Relaxed structures from a DFT study of interstitial H near the interface of amorphous Al2O3 on amorphous InGa3Zn2O8

They can include metastable forms and reference structures, such as a clean host or a free molecule. Learned potentials proposed many of the starting structures, and made any amorphous part.

A periodic cell (Al104Ga60HIn20O316Zn40, charge +1), relaxed in HSE06:
541
Lattice="11 11 0 -11 11 0 0 0 25.3497" pbc="T T T"
O -3.15 9.36 0.215
O 7.879 9.363 0.237
Ga -2.651 14.888 0.241
Ga -2.659 3.974 0.273
O 0.26 9.894 0.264
O 0.268 20.868 0.298
In 2.533 14.888 0.403
In 2.469 3.868 0.476
O 5.554 7.139 0.558
O -5.421 7.192 0.707
Zn -3.488 11.297 0.698
Zn 7.587 11.324 0.748
Zn -7.431 11.652 0.669
Zn 3.565 11.678 0.679
Ga -1.435 9.082 0.928
Ga -1.414 20.062 0.949
Ga 3.422 7.315 0.976
Ga -5.487 16.211 0.966
Ga 5.524 16.24 0.952
Ga 3.432 18.325 0.993
O 3.658 5.448 1.122
O 1.508 7.708 1.149
O -2.083 16.463 1.138
O 3.671 16.454 1.133
O -2.05 5.496 1.21
In -0.024 6.179 1.224
O -5.206 14.192 1.206
O 5.778 14.171 1.206
In -0.042 17.162 1.239
O 1.5 18.689 1.181
O -2.084 2.857 1.635
O -2.012 13.827 1.613
Zn -0.137 2.841 1.709
O -7.733 10.095 1.748
O 3.269 10.101 1.732
O 0.336 11.966 1.742
O -8.024 13.264 1.69
O 2.949 13.295 1.677
Zn -0.06 13.856 1.675
O 0.316 0.961 1.771
Zn -9.573 9.661 1.908
Zn 1.417 9.708 1.88
O -2.039 10.539 2.14
O 8.977 10.52 2.162
O 6.283 11.341 2.204
O -4.736 11.354 2.192
O 0.766 4.446 2.311
O -1.126 7.806 2.321
O -1.137 18.767 2.338
O 0.719 15.472 2.354
Ga -4.965 13.094 2.626
Ga 6.037 13.085 2.621
O 3.936 7.8 2.736
O -5.022 5.511 2.785
Zn -2.689 6.444 2.807
O -7.083 7.804 2.766
O -5.033 16.535 2.78
Zn -2.725 17.389 2.763
O 7.215 7.999 3.019
O -3.772 8.013 3.092
Ga -0.733 11.377 3.141
Ga 10.279 11.349 3.181
Zn -2.382 3.705 3.3
Ga -5.397 7.285 3.329
Zn -2.299 14.647 3.295
Ga 5.599 7.3 3.373
Ga 3.839 9.864 3.444
Ga -7.163 9.861 3.462
In -3.73 10.015 3.479
In 7.279 9.992 3.482
Ga -8.177 12.998 3.473
Ga 2.822 13.015 3.464
O 0.367 9.837 3.59
O 0.367 20.807 3.611
O 0.929 6.713 3.846
O -3.725 13.439 3.944
O -6.353 13.54 3.865
O 4.644 13.538 3.859
Zn -6.229 15.576 3.915
Zn 4.768 15.573 3.911
O 0.943 17.719 3.907
Ga -0.293 8.08 3.958
O 7.257 13.44 3.961
Ga -0.305 19.054 3.977
Ga 1.258 4.804 4.062
O -8.143 11.338 4.148
O 2.87 11.345 4.13
Ga 1.252 15.813 4.086
O -1 1.818 4.306
O -2.331 5.257 4.336
Zn 2.777 7.127 4.27
O -1.006 12.838 4.285
O -2.326 16.23 4.303
Zn 2.796 18.127 4.314
O 5.407 9.701 4.373
O -5.593 9.751 4.392
O 1.759 2.952 4.577
O 3.091 5.214 4.646
O 1.75 13.948 4.579
O 3.096 16.2 4.673
O -2.377 10.671 4.947
O 8.623 10.659 4.949
O -8.048 8.905 5.03
O 2.943 8.899 5
Zn -9.406 10.318 5.136
Zn 1.595 10.334 5.112
O -5.864 7.214 5.155
O 5.14 7.2 5.177
Ga -2.705 12.511 5.221
Ga 8.297 12.506 5.219
O -0.972 8.02 5.63
Ga -5.528 13.449 5.57
Ga 5.483 13.449 5.561
O -5.1 15.255 5.621
O 5.895 15.257 5.627
O -0.995 19.005 5.645
O 0.508 4.697 5.8
O 0.517 15.69 5.83
Zn -0.323 2.913 5.881
Zn -0.303 13.901 5.878
Ga -6.391 8.845 5.974
Ga 4.585 8.829 5.972
O -4.368 12.146 6.116
O 6.631 12.131 6.107
In -3.213 4.983 6.237
In -3.197 15.97 6.212
Zn 4.793 5.835 6.436
Zn 4.795 16.856 6.42
O -2.268 2.851 6.504
In 2.418 3.859 6.518
O -2.254 13.848 6.507
In 2.438 14.858 6.521
Zn -0.263 6.331 6.584
Zn -0.256 17.33 6.602
In -1.894 9.569 6.706
In 9.115 9.57 6.716
O 0.579 10.297 6.696
O -6.963 13.446 6.739
O 4.045 13.439 6.735
O 0.57 21.292 6.714
O -6.469 10.438 6.992
O 4.527 10.422 6.978
O -3.914 9.174 7.23
O 7.094 9.168 7.237
Ga -4.701 10.816 7.392
Ga 6.294 10.803 7.381
O 0.943 2.478 7.457
O -1.813 5.717 7.481
O 1.314 7.066 7.474
O 0.962 13.469 7.454
O -1.82 16.714 7.474
O 1.316 18.069 7.492
O 3.589 5.085 7.732
O -4.697 6.012 7.658
O 3.617 16.088 7.739
O -4.698 16.993 7.668
O -6.783 8.045 7.786
O 4.212 8.035 7.782
Ga 0.847 8.756 7.783
Zn -9.518 11.604 7.786
Zn 1.499 11.596 7.772
Ga 0.853 19.758 7.809
O -2.143 11.255 8.096
O 8.867 11.259 8.091
Ga -6.565 12.927 8.448
Ga 4.44 12.92 8.445
O -0.894 8.847 8.472
In -2.954 13.213 8.5
In 8.038 13.209 8.487
O -0.891 19.859 8.496
Zn 2.861 6.696 8.691
Ga -7.141 9.785 8.666
Ga 3.857 9.776 8.663
O -4.88 12.176 8.698
O 6.122 12.162 8.691
Zn 2.871 17.699 8.703
In -4.828 7.826 8.782
In 6.175 7.818 8.776
O -8.961 9.531 8.928
O 2.034 9.521 8.911
O -7.857 11.744 8.89
O 3.155 11.726 8.879
Ga -5.527 15.827 8.976
Ga 5.449 15.832 8.951
O -3.877 3.989 9.063
O -3.861 14.986 9.095
Ga 0.368 2.749 9.232
Zn -2.216 5.122 9.25
Ga 0.381 13.742 9.224
Zn -2.205 16.123 9.248
O -1.358 3.213 9.534
O -1.338 14.218 9.539
O -5.519 9.711 9.622
O 5.48 9.7 9.616
O 4.49 14.299 9.648
O 0.261 0.88 9.713
O 0.262 11.876 9.707
O -6.51 14.306 9.653
O 1.609 3.966 9.844
Ga 9.602 10.939 9.794
Ga -1.403 10.951 9.802
O 1.61 14.964 9.847
Ga -1.509 7.919 9.924
Ga -1.508 18.917 9.94
O -6.132 6.298 9.969
O 4.867 6.294 9.971
O -3.226 7.324 9.98
O -3.226 18.322 9.981
O -0.942 6.246 10.375
Zn 1.932 11.045 10.362
Zn -9.062 11.068 10.382
O -0.938 17.243 10.379
O 2.116 6.925 10.637
Zn 6.296 11.24 10.56
Zn -4.705 11.254 10.567
O -2.779 12.024 10.572
O 8.218 12.006 10.568
O 2.11 17.922 10.634
Ga 3.083 3.363 10.83
Ga 3.087 14.357 10.826
O -1.204 9.482 10.993
O -1.213 20.483 11.006
In 0.739 5.427 11.174
In 0.737 16.412 11.191
O 2.994 9.8 11.336
O -8.011 9.814 11.354
O -8.551 12.776 11.54
O 2.453 12.757 11.505
In -1.862 2.591 11.67
In -1.835 13.61 11.68
Zn -3.16 17.312 11.745
Zn -3.152 6.321 11.751
Ga 4.44 6.368 11.768
Ga 4.45 17.369 11.769
Ga 2.205 8.289 11.909
Ga 2.209 19.288 11.898
O -0.024 3.55 11.993
O 3.562 4.672 12.049
O 3.574 15.669 12.04
O -5.665 12.03 12.075
O 5.335 12.031 12.062
O -0.006 14.558 12.05
O -2.799 15.456 12.144
O -2.785 4.46 12.155
O -4.914 6.914 12.423
O 6.079 6.909 12.42
Zn -7.3 11.154 12.547
Zn 3.692 11.164 12.517
O -0.686 1.109 12.845
Ga 1.097 1.565 12.834
Ga -1.134 9.109 12.849
O -0.69 12.085 12.817
Ga 1.087 12.554 12.79
Ga -1.137 20.1 12.858
O 3.499 7.463 12.986
O -2.489 7.853 12.971
O 0.639 8.328 13.003
O 3.505 18.472 12.98
O -2.491 18.839 12.977
O 0.644 19.338 12.995
O 0.621 5.653 13.293
O 0.685 16.659 13.295
Ga -4.794 12.866 13.419
Ga 6.197 12.873 13.406
Ga 6.749 8.245 13.536
Ga -4.246 8.252 13.546
O -9.005 11.092 13.532
O 1.99 11.074 13.5
O -2.951 13.114 13.623
O 8.039 13.116 13.615
Al 0.069 4.059 13.708
O -4.991 14.673 13.691
O 6.005 14.679 13.692
Al -3.166 4.095 13.84
Zn 4.136 4.146 13.779
O -4.422 10.043 13.79
O 6.576 10.035 13.779
Al -3.154 15.086 13.833
Al 0.158 15.072 13.803
Zn 4.127 15.15 13.776
O 1.385 13.819 14.035
O 1.304 2.865 14.083
Al 0.712 7.062 14.288
Al 0.741 18.076 14.276
O -1.269 10.039 14.432
O 9.731 10.033 14.439
O -1.445 4.024 14.604
Ga -1.531 11.957 14.575
Ga 9.462 11.952 14.586
O -1.436 15.04 14.582
O -3.475 5.615 14.803
Al -7.231 7.512 14.818
Al 3.751 7.493 14.821
O -3.478 16.596 14.81
O 4.228 5.711 15.033
O 4.228 16.72 15.022
O -5.207 7.628 15.098
O 5.799 7.612 15.095
O -7.589 9.314 15.093
O 3.396 9.297 15.087
Al 2.049 10.491 15.13
O -5.459 12.369 15.128
O 5.536 12.371 15.113
Al -8.95 10.488 15.158
O 2.108 6.783 15.272
Al -4.494 10.852 15.323
Al 6.498 10.855 15.305
O 2.124 17.824 15.281
O -0.633 18.3 15.319
O -0.645 7.304 15.351
O 3.324 3.438 15.509
O 3.333 14.449 15.514
Al -5.097 5.808 15.625
Al -5.099 16.793 15.627
Al -2.213 6.522 15.748
Al -2.186 17.505 15.707
Al 1.529 13.527 15.809
O -0.432 1.906 15.907
Al 1.482 2.52 15.853
Al 2.573 5.124 15.892
Al -1.015 9.027 15.943
O -2.9 11.385 15.91
O 8.085 11.389 15.902
O -0.403 12.918 15.867
O 0.866 15.304 15.911
Al 2.568 16.149 15.868
Al -1.006 20.005 15.941
O 0.725 9.682 16.02
O -8.666 11.973 16.049
O 2.355 11.969 16.037
O 0.722 20.663 16.035
O 0.877 4.286 16.111
O -2.702 8.246 16.089
O -2.69 19.22 16.084
Al -6.17 13.708 16.171
Al 4.842 13.719 16.16
Al -1.109 3.581 16.391
Al -1.085 14.59 16.36
O -5.219 9.824 16.529
O 5.778 9.814 16.505
O -5.126 15.131 16.485
O 5.871 15.146 16.48
Al -4.371 8.234 16.741
Al 6.632 8.225 16.706
Al -6.883 9.369 16.735
Al 4.114 9.365 16.718
O -1.934 5.197 16.931
O -2.797 13.893 16.918
O -1.912 16.208 16.916
O -2.827 2.89 16.956
O -6.878 7.661 17.023
O 4.116 7.657 17.015
O -4.24 6.394 17.169
O -4.235 17.375 17.178
Al -3.576 15.438 17.304
Al -3.608 4.437 17.355
Al -2.932 12.24 17.462
Al 8.058 12.227 17.464
O 2.698 5.308 17.634
O -8.036 10.213 17.638
O 2.986 10.222 17.641
O 2.677 16.316 17.613
Al 1.232 9.66 17.742
O -6.606 12.972 17.671
O 4.419 12.976 17.66
O 1.626 2.533 17.805
O 1.657 13.579 17.764
Al 1.216 20.63 17.763
Al -8.229 12.038 17.922
Al 2.797 12.054 17.901
Al 2.947 6.983 18.142
O -0.724 9.164 18.059
O -0.728 20.115 18.089
O -0.595 3.484 18.219
Al 1.242 4.342 18.249
O 1.5 7.991 18.197
O -0.557 14.494 18.184
Al 2.958 17.988 18.155
O 1.5 18.973 18.239
O 6.63 11.635 18.324
O -4.362 11.671 18.335
Al 1.296 15.35 18.327
O 6.916 8.56 18.436
Al 0.01 1.8 18.532
O -4.083 8.558 18.47
O -1.53 11.849 18.468
O 9.443 11.81 18.477
Al 0.039 12.824 18.515
O 0.229 5.779 18.598
O -10.025 11.195 18.588
O 1.005 11.23 18.576
O 0.235 16.756 18.582
Al -1.44 5.099 18.908
Al -3.661 6.856 18.926
Al -0.168 7.498 18.864
Al -1.409 16.077 18.918
Al -3.646 17.889 18.89
Al -0.146 18.457 18.944
O -1.911 6.909 19.019
O -3.327 15.737 19.041
O -3.393 4.814 19.071
O -1.91 17.878 19.071
Al -5.779 12.59 19.218
Al 5.248 12.592 19.207
Al 9.533 10.239 19.331
Al -1.441 10.283 19.329
Al -4.529 10.099 19.382
Al 6.461 10.09 19.353
O -6.179 9.387 19.667
O 4.824 9.359 19.671
O -7.501 11.947 19.667
O 3.513 11.971 19.655
O 3.54 6.776 19.778
O 3.574 17.805 19.78
O 1.901 4.206 20.057
O 6.074 6.408 20.052
O -4.915 6.464 20.123
O 6.096 13.927 20.134
O 1.976 15.257 20.071
O 0.513 1.855 20.249
O 8.029 10.044 20.213
O -2.938 10.102 20.209
O 0.582 12.919 20.23
O -5.02 13.997 20.181
Al -4.527 15.709 20.421
Al -4.705 4.717 20.542
Al -9.963 11.126 20.473
Al 1.086 11.178 20.468
O -1.137 4.805 20.637
O 0.211 7.686 20.591
Al 4.979 7.81 20.608
Al -5.988 7.854 20.648
O -8.816 9.74 20.595
O 2.223 9.782 20.601
O -5.173 11.524 20.621
O 5.81 11.48 20.618
Al -7.155 10.483 20.67
Al 3.9 10.523 20.661
O -1.116 15.729 20.65
O 0.281 18.507 20.668
Al 2.882 5.491 20.789
O -0.471 10.379 20.764
Al 3.051 16.495 20.817
O -0.498 21.284 20.765
Al 1.266 3.03 21.248
Al 1.392 14.046 21.246
Al -0.032 6.066 21.378
O 4.476 15.594 21.388
Al 1.785 8.205 21.506
Al 6.688 12.837 21.48
Al -4.371 12.864 21.512
Al 0.13 16.853 21.505
Al 1.819 19.146 21.536
O 6.315 8.514 21.633
O -4.666 8.64 21.618
O 4.215 4.74 21.679
O 1.71 6.282 21.831
O 3.65 8.121 21.882
O -7.324 8.196 21.89
Al 7.666 9.532 21.876
Al -3.302 9.613 21.879
O 1.884 17.233 21.915
O -3.663 4.848 22.044
O 8.368 13.32 22.005
O -2.682 13.374 21.984
O -3.674 15.894 22.014
Al -1.903 4.192 22.172
Al -1.956 15.214 22.155
O -9.945 11.35 22.271
O 1.095 11.429 22.266
O -8.35 13.439 22.282
O 2.768 13.462 22.262
O 0.185 3.737 22.409
O 0.423 14.94 22.39
O 4.004 10.92 22.483
O -7.018 10.956 22.472
H 4.617 5.767 22.649
Al -0.295 10.213 22.579
Al -0.31 21.145 22.588
O -1.146 6.115 22.722
O -1.822 9.094 22.716
Al -6.9 14.331 22.716
Al 4.233 14.386 22.657
O -1.839 20.034 22.705
O 7.186 11.064 22.837
O 5.709 13.425 22.846
O -1.135 17.032 22.755
O -3.823 11.128 22.853
O -5.351 13.482 22.857
O 0.895 8.854 23.023
Al -8.49 11.793 23.04
Al 2.567 11.828 23.041
O 0.879 19.793 23.042
O 5.108 6.38 23.301
Al -4.313 5.75 23.435
O -5.881 6.396 23.403
Al -6.708 7.894 23.486
Al 4.297 8.002 23.476
Al -5.557 10.801 23.511
Al 5.471 10.845 23.522
Al 8.509 12.302 23.469
Al -2.491 12.375 23.466
Al -4.246 16.74 23.457
Al -1.662 18.473 23.545
Al -1.695 7.513 23.553
O 10.01 11.43 23.894
O -0.983 11.498 23.865
O -1.724 3.873 24.029
O -1.685 14.778 23.964
O -3.351 18.127 24.034
Al 0.042 3.909 24.111
O -3.346 7.113 24.051
O -5.559 9.147 24.143
O 5.483 9.161 24.136
Al 0.084 14.947 24.084
O 4.116 14.483 24.415
O -6.944 14.454 24.469
O 2.965 8.004 24.609
O 2.954 18.998 24.634
O -8.879 11.532 24.699
O 2.141 11.539 24.687
Al 1.112 8.395 24.764
Al -5.27 13.583 24.777
Al 5.767 13.581 24.78
O -4.327 15.583 24.816
Al 1.123 19.367 24.787
O -4.321 4.595 24.853
O -5.838 11.85 24.901
O 5.143 11.865 24.907
O -3.437 12.924 24.871
O 7.573 12.866 24.865
O 0.961 5.118 24.984
O -0.665 7.706 24.984
O 0.968 16.136 25.011
O -0.669 18.683 24.995
O 0.513 2.559 25.13
Al -4.368 8.19 25.056
Al 6.67 8.217 25.083
O 0.562 13.581 25.081
Al 0.432 11.745 25.22
Al 0.416 0.721 25.251
